Relaxed surfaces of NbTa3Ni2 (Fmm2)

Miller indices refer to the conventional cell with roughly a = 4.8 Å, b = 8.8 Å, c = 8.8 Å. A slab's termination, or an adsorbate's site, needn't be the most stable one. Unless it was free, the lattice is the bulk crystal's, which may come from another functional.

A (010) slab (4 Nb, 8 Ni and 12 Ta atoms), relaxed in r2SCAN with the first 12 atoms held:
24
Lattice="4.8465 0 0 2.4233 4.3593 0 0 0 31.0918" pbc="T T F"
Nb 2.423 1.379 11.848
Ta 4.847 2.974 11.848
Ta 4.847 0.002 13.249
Ni 3.635 2.181 14.047
Ni 6.058 2.181 14.047
Ta 2.423 0.002 14.846
Nb 4.847 1.379 16.246
Ta 2.423 2.974 16.246
Ta 2.423 0.002 17.647
Ni 3.635 2.181 18.445
Ni 6.058 2.181 18.445
Ta 4.847 0.002 19.244
Nb 4.847 1.294 7.523
Ta 2.423 2.979 7.668
Ta 4.847 4.358 8.657
Ni 3.645 2.164 9.672
Ni 6.048 2.164 9.672
Ta 2.423 4.348 10.422
Nb 2.423 1.368 20.653
Ta 4.847 2.97 20.653
Ta 2.423 4.345 22
Ni 1.208 2.168 22.885
Ni 3.638 2.168 22.885
Ta 4.847 4.346 23.36

A (001) slab (4 Nb, 8 Ni and 12 Ta atoms), relaxed in r2SCAN with the first 12 atoms held:
24
Lattice="4.8465 0 0 2.4233 4.3981 0 0 0 30.9604" pbc="T T F"
Ta 4.847 1.4 11.809
Ta 2.423 2.998 11.809
Ta 2.423 0 13.197
Ni 1.212 2.199 13.989
Ni 3.635 2.199 13.989
Nb 0 0 14.792
Ta 2.423 1.4 16.169
Ta 4.847 2.998 16.169
Ta 0 0 17.556
Ni 1.212 2.199 18.349
Ni 3.635 2.199 18.349
Nb 2.423 0 19.151
Ta 2.423 1.371 7.593
Ta 4.847 3.027 7.593
Ta 0 0 8.624
Ni 1.212 2.199 9.65
Ni 3.635 2.199 9.65
Nb 2.423 0 10.409
Ta 4.847 1.395 20.534
Ta 2.423 3.003 20.534
Ta 2.423 0 21.865
Ni 1.212 2.199 22.726
Ni 3.635 2.199 22.726
Nb 0 0 23.262

A (131) slab (5 Nb, 10 Ni and 15 Ta atoms), relaxed in r2SCAN with the first 10 atoms held:
30
Lattice="4.9876 0 0 1.4555 7.7277 0 0 0 25.7489" pbc="T T F"
Ta 3.844 4.037 10.847
Ni 1.315 0.489 11.066
Ni 5.125 2.231 12.272
Nb 4.061 6.415 12.494
Ta 1.454 4.427 12.82
Ta 2.631 1.776 12.928
Ta 1.489 7.52 13.258
Ni 3.948 3.972 13.477
Ni 2.771 5.714 14.683
Nb 5.238 2.171 14.904
Ni 1.384 2.936 7.519
Nb 5.265 7.269 7.822
Ta 2.589 5.165 8.111
Ta 3.841 2.49 8.151
Ta 1.222 0.523 8.504
Ni 5.083 4.742 8.518
Ni 3.949 6.458 9.855
Nb 1.411 2.947 10.043
Ta 3.816 0.956 10.419
Ta 1.442 6.004 10.516
Ta 2.648 0.196 15.224
Ta 5.255 5.234 15.326
Ta 2.688 3.272 15.702
Ni 1.603 7.472 15.876
Ni 4.005 1.464 17.235
Nb 2.855 5.696 17.299
Ta 1.513 1.045 17.634
Ta 5.25 3.719 17.612
Ta 5.265 6.688 17.85
Ni 2.717 3.239 18.22

A (113) slab (5 Nb, 10 Ni and 15 Ta atoms), relaxed in r2SCAN with the first 10 atoms held:
30
Lattice="5.0215 0 0 -1.5132 7.7166 0 0 0 25.6912" pbc="T T F"
Ta 3.565 5.407 10.829
Ni 2.511 1.231 11.047
Ni -0.172 7.196 12.246
Ta 3.795 3.019 12.464
Ta 1.169 4.997 12.791
Nb 2.339 7.649 12.908
Ta 1.227 1.904 13.227
Ni 3.68 5.445 13.445
Ni 2.511 3.693 14.644
Ta -0.057 7.233 14.862
Ni 1.074 6.51 7.531
Ta -0.022 2.243 7.875
Ta 2.29 4.305 8.13
Nb 3.544 7.013 8.081
Ta 2.423 1.215 8.48
Ni -0.232 4.736 8.494
Ni 3.684 2.994 9.856
Ta 1.101 6.51 10.032
Ta 0.012 0.749 10.391
Nb 1.161 3.459 10.512
Ta 3.853 1.466 15.201
Nb -0.007 4.161 15.294
Ta 2.412 6.134 15.659
Ni 1.339 1.918 15.839
Ni 0.228 0.183 17.185
Ta 2.575 3.717 17.209
Ta -0.013 5.649 17.545
Nb 2.745 0.623 17.625
Ta 0.011 2.69 17.812
Ni 2.47 6.101 18.174

A (111) slab (4 Nb, 8 Ni and 12 Ta atoms), relaxed in r2SCAN with the first 10 atoms held:
24
Lattice="4.9876 0 0 -1.1774 4.8815 0 0 0 28.9561" pbc="T T F"
Ni 1.315 2.9 11.614
Ta 3.809 2.18 11.96
Ta 2.631 4.538 13.175
Ni 0.138 3.819 13.522
Nb 1.428 1.547 13.873
Ta 3.844 2.13 15.083
Ni -1.04 4.738 15.43
Ta 1.454 4.018 15.776
Ta 1.454 1.495 16.992
Ni 3.948 0.775 17.338
Ta 2.439 3.238 7.662
Ni 3.639 0.983 7.755
Ta 1.15 0.306 8.252
Ta -0.018 2.703 9.361
Ni 2.478 1.958 9.716
Nb 2.598 4.594 10.027
Ta 1.204 0.282 11.271
Nb 4.068 3.392 17.684
Ta 1.501 3.966 18.93
Ni 2.786 1.712 19.245
Ta 0.298 0.975 19.584
Ta 4.104 3.373 20.69
Ni 1.598 2.688 21.171
Nb 2.873 0.449 21.333

A (011) slab (10 Nb, 20 Ni and 30 Ta atoms), relaxed in r2SCAN with the first 24 atoms held:
60
Lattice="4.8465 0 0 0 12.385 0 0 0 30.3806" pbc="T T F"
Ta 0 2.13 12.656
Nb 2.423 4.094 12.664
Ta 0 8.323 12.656
Nb 2.423 10.287 12.664
Ni 1.212 0.028 13.642
Ni 3.635 0.028 13.642
Ni 1.212 6.221 13.642
Ni 3.635 6.221 13.642
Ta 2.423 2.148 14.627
Ta 0 4.12 14.628
Ta 2.423 8.341 14.627
Ta 0 10.312 14.628
Nb 0 1.025 15.76
Ta 2.423 5.254 15.752
Nb 0 7.218 15.76
Ta 2.423 11.446 15.752
Ni 1.212 3.152 16.738
Ni 3.635 3.152 16.738
Ni 1.212 9.345 16.738
Ni 3.635 9.345 16.738
Ta 2.423 1.051 17.724
Ta 0 5.272 17.723
Ta 2.423 7.243 17.724
Ta 0 11.464 17.723
Ni 1.217 12.347 7.555
Ni 3.63 12.347 7.555
Ta 2.423 2.161 8.582
Ta 0 4.046 8.58
Ta 2.423 8.316 8.593
Ta 0 10.2 8.563
Nb 0 0.957 9.518
Ta 2.423 5.258 9.505
Nb 0 7.102 9.489
Ta 2.423 11.407 9.53
Ni 1.211 3.112 10.574
Ni 3.635 3.112 10.574
Ni 1.211 9.278 10.571
Ni 3.635 9.278 10.571
Ta 2.423 0.97 11.532
Ta 0 5.256 11.505
Ta 2.423 7.149 11.514
Ta 0 11.435 11.53
Ta 0 2.209 18.849
Nb 2.423 4.135 18.859
Ta 0 8.417 18.863
Nb 2.423 10.315 18.871
Ni 1.206 0.078 19.815
Ni 3.64 0.078 19.815
Ni 1.205 6.298 19.821
Ni 3.642 6.298 19.821
Ta 0 4.162 20.843
Ta 2.423 2.218 20.86
Ta 2.423 8.452 20.863
Ta 0 10.31 20.858
Ta 2.423 5.402 21.805
Ta 2.423 11.497 21.779
Nb 0 1.02 21.864
Nb 0 7.313 21.859
Ni 1.215 3.282 22.816
Ni 3.631 3.282 22.816

A (100) slab (10 Nb, 20 Ni and 30 Ta atoms), relaxed in r2SCAN:
60
Lattice="8.7187 0 0 0 8.7961 0 0 0 27.0163" pbc="T T F"
Ni 6.516 2.277 7.518
Ni 6.516 6.52 7.518
Nb 7.264 0 8.72
Ta 4.427 1.405 8.809
Ta 8.66 2.989 8.804
Nb 3.04 4.398 8.801
Ta 5.818 4.398 8.783
Ta 8.66 5.807 8.804
Ta 4.427 7.391 8.809
Ta 1.324 0 8.867
Ni 2.177 2.204 9.752
Ni 2.177 6.592 9.752
Ni 6.542 2.192 9.898
Ni 6.542 6.604 9.898
Nb 2.965 0 11.03
Ta 1.412 4.398 11.036
Ta 5.752 0 11.13
Ta 0.006 1.408 11.094
Ta 4.345 2.99 11.09
Nb 7.343 4.398 11.137
Ta 4.345 5.807 11.09
Ta 0.006 7.388 11.094
Ni 2.178 2.197 12.27
Ni 6.537 2.2 12.305
Ni 2.178 6.599 12.27
Ni 6.537 6.596 12.305
Ta 1.421 0 13.508
Nb 7.377 0 13.508
Ta 4.339 1.398 13.508
Ta 0.02 3.001 13.508
Nb 2.951 4.398 13.508
Ta 5.708 4.398 13.508
Ta 0.02 5.795 13.508
Ta 4.339 7.398 13.508
Ni 2.178 2.197 14.746
Ni 6.537 2.2 14.711
Ni 2.178 6.599 14.746
Ni 6.537 6.596 14.711
Ta 5.752 0 15.886
Ta 0.006 1.408 15.923
Ta 4.345 2.99 15.926
Nb 7.343 4.398 15.879
Ta 4.345 5.807 15.926
Ta 0.006 7.388 15.923
Nb 2.965 0 15.986
Ta 1.412 4.398 15.98
Ni 6.542 2.192 17.119
Ni 6.542 6.604 17.119
Ni 2.177 2.204 17.265
Ni 2.177 6.592 17.265
Ta 1.324 0 18.149
Ta 4.427 1.405 18.207
Ta 8.66 2.989 18.212
Nb 3.04 4.398 18.215
Ta 5.818 4.398 18.233
Ta 8.66 5.807 18.212
Ta 4.427 7.391 18.207
Nb 7.264 0 18.297
Ni 6.516 2.277 19.498
Ni 6.516 6.52 19.498

A (012) slab (6 Nb, 12 Ni and 18 Ta atoms), relaxed in r2SCAN with the first 12 atoms held:
36
Lattice="4.8465 0 0 2.4233 9.8171 0 0 0 25.3742" pbc="T T F"
Ta 4.847 5.196 11.356
Nb 4.847 8.494 11.453
Ni 1.212 1.003 11.711
Ni 3.635 1.003 11.711
Ta 2.423 3.325 11.977
Ta 2.423 6.627 12.065
Ta 2.423 9.137 13.309
Nb 4.847 2.617 13.406
Ni 3.635 4.944 13.664
Ni 6.058 4.944 13.664
Ta 4.847 7.266 13.93
Ta 2.423 0.751 14.018
Nb 4.847 0.543 7.641
Ta 2.423 7.155 7.634
Ni 1.217 2.954 7.812
Ni 3.63 2.954 7.812
Ta 4.847 5.278 8.179
Ta 4.847 8.573 8.198
Ta 2.423 1.221 9.406
Nb 2.423 4.552 9.504
Ni 3.634 6.891 9.79
Ni 6.059 6.891 9.79
Ta 4.847 2.673 10.031
Ta 2.423 9.226 10.018
Ta 2.423 3.259 15.339
Nb 2.423 6.552 15.335
Ni 3.639 8.884 15.599
Ni 6.054 8.884 15.599
Ta 4.847 1.384 15.876
Ta 4.847 4.714 15.959
Ta 4.847 7.171 17.172
Nb 2.423 0.701 17.257
Ni 1.2 3.053 17.571
Ni 3.647 3.053 17.571
Ta 2.423 5.415 17.702
Ta 2.423 8.525 17.743

A (021) slab (6 Nb, 12 Ni and 18 Ta atoms), relaxed in r2SCAN with the first 12 atoms held:
36
Lattice="4.8465 0 0 2.4233 9.7652 0 0 0 25.4352" pbc="T T F"
Ta 2.423 8.528 11.377
Ta 2.423 5.244 11.465
Ni 1.212 2.938 11.734
Ni 3.635 2.938 11.734
Ta 2.423 0.632 12.002
Nb 4.847 7.104 12.095
Ta 4.847 4.636 13.34
Ta 4.847 1.352 13.428
Ni 3.635 8.811 13.697
Ni 6.058 8.811 13.697
Ta 2.423 6.505 13.966
Nb 2.423 3.212 14.058
Ta 4.847 3.304 7.689
Ta 4.847 6.509 7.658
Ni 1.227 0.95 7.79
Ni 3.619 0.95 7.79
Nb 2.423 5.093 8.17
Ta 2.423 8.417 8.167
Ta 2.423 2.692 9.43
Ta 4.847 9.146 9.509
Ni 3.633 6.825 9.797
Ni 6.06 6.825 9.797
Nb 4.847 1.24 10.033
Ta 4.847 4.509 10.056
Ta 2.423 0.73 15.393
Ta 4.847 7.235 15.379
Ni 3.642 4.916 15.638
Ni 6.051 4.916 15.638
Ta 4.847 2.602 15.919
Nb 2.423 9.051 16.026
Ta 2.423 6.612 17.194
Ta 2.423 3.366 17.275
Ni 1.203 1.068 17.636
Ni 3.643 1.068 17.636
Ta 4.847 8.47 17.73
Nb 4.847 5.222 17.859

A (110) slab (5 Nb, 10 Ni and 15 Ta atoms), relaxed in r2SCAN:
30
Lattice="5.0215 0 0 0 8.7187 0 0 0 24.7413" pbc="T T F"
Ta 4.988 8.677 7.731
Ni 3.717 2.115 8.096
Ni 3.683 6.577 8.071
Nb 1.217 3.007 8.22
Ta 1.202 5.768 8.279
Ta 2.418 0.007 8.91
Ta 3.795 4.359 9.434
Ta 0.012 1.424 10.222
Nb 0.012 7.314 10.241
Ni 2.534 2.199 10.251
Ni 2.544 6.519 10.265
Ta 1.207 4.353 10.9
Ta 2.615 0.001 11.754
Ni 1.341 2.205 12.371
Nb 3.852 2.973 12.371
Ta 3.852 5.733 12.371
Ni 1.341 6.512 12.371
Ta 0.068 0.001 12.988
Ta 1.476 4.353 13.841
Ta 2.671 1.424 14.52
Ni 0.148 2.199 14.49
Ni 0.138 6.519 14.476
Nb 2.671 7.314 14.5
Ta 3.909 4.359 15.307
Ta 0.264 0.007 15.831
Nb 1.465 3.007 16.522
Ta 1.481 5.768 16.462
Ni 3.987 2.115 16.645
Ni 4.021 6.577 16.67
Ta 2.716 8.677 17.01

A (101) slab (5 Nb, 10 Ni and 15 Ta atoms), relaxed in r2SCAN with the first 8 atoms held:
30
Lattice="4.9876 0 0 0 8.7961 0 0 0 24.7152" pbc="T T F"
Ta 0.034 4.398 10.911
Nb 1.428 0 11.686
Ni 0.138 2.199 12.355
Ta 2.631 2.998 12.355
Ta 2.631 5.799 12.355
Ni 0.138 6.597 12.355
Ta 3.844 0 13.029
Nb 0.25 4.398 13.804
Nb 3.84 0 7.65
Ni 2.528 2.114 8.096
Ni 2.528 6.682 8.096
Ta 0.066 2.99 8.26
Ta 0.066 5.806 8.26
Ta 1.226 0 8.894
Nb 2.626 4.398 9.395
Ta 3.829 1.413 10.219
Ta 3.829 7.383 10.219
Ni 1.352 2.226 10.252
Ni 1.352 6.57 10.252
Ta 1.445 1.421 14.484
Ni 3.92 2.212 14.467
Ni 3.92 6.584 14.467
Ta 1.445 7.375 14.484
Ta 2.652 4.398 15.273
Nb 4.06 0 15.876
Ta 0.216 2.997 16.452
Ta 0.216 5.799 16.452
Ni 2.717 2.175 16.631
Ni 2.717 6.621 16.631
Ta 1.477 0 16.99

A (133) slab (6 Nb, 12 Ni and 18 Ta atoms), relaxed in r2SCAN with the first 14 atoms held:
36
Lattice="6.1925 0 0 -3.0689 7.9016 0 0 0 25.8626" pbc="T T F"
Ni 3.097 3.344 10.817
Ta -0.975 4.845 11.248
Nb -2.098 7.518 11.341
Ni 3.097 1.114 11.766
Ta 0.996 2.615 12.198
Ta 2.13 5.285 12.283
Ni 0.028 6.786 12.716
Ta 5.217 0.386 13.147
Nb 4.094 3.059 13.24
Ni 0.028 4.557 13.665
Ta -2.073 6.058 14.097
Ta 2.13 0.826 14.182
Ni 0.028 2.327 14.615
Ta 2.148 3.828 15.046
Nb 4.038 0.46 7.733
Ta 1.91 5.894 7.719
Ni -0.07 2.134 8.037
Ta 4.025 3.652 8.499
Ta -0.957 6.257 8.54
Ni -3.013 7.778 8.863
Ta 2.143 1.363 9.365
Nb 0.893 4.094 9.379
Ni 3.089 5.567 9.888
Ta 5.205 1.842 10.332
Ta 0.979 7.085 10.327
Nb 1.015 6.51 15.118
Ni 0.026 0.108 15.553
Ta 4.058 1.635 16
Ta -0.923 4.29 16.039
Ni 3.229 5.799 16.558
Ta -0.877 7.271 16.945
Nb 0.963 2.058 16.989
Ni 3.127 3.528 17.485
Ta 1.083 5.103 17.627
Ta 2.056 7.658 17.753
Ni 3.143 1.278 18.284
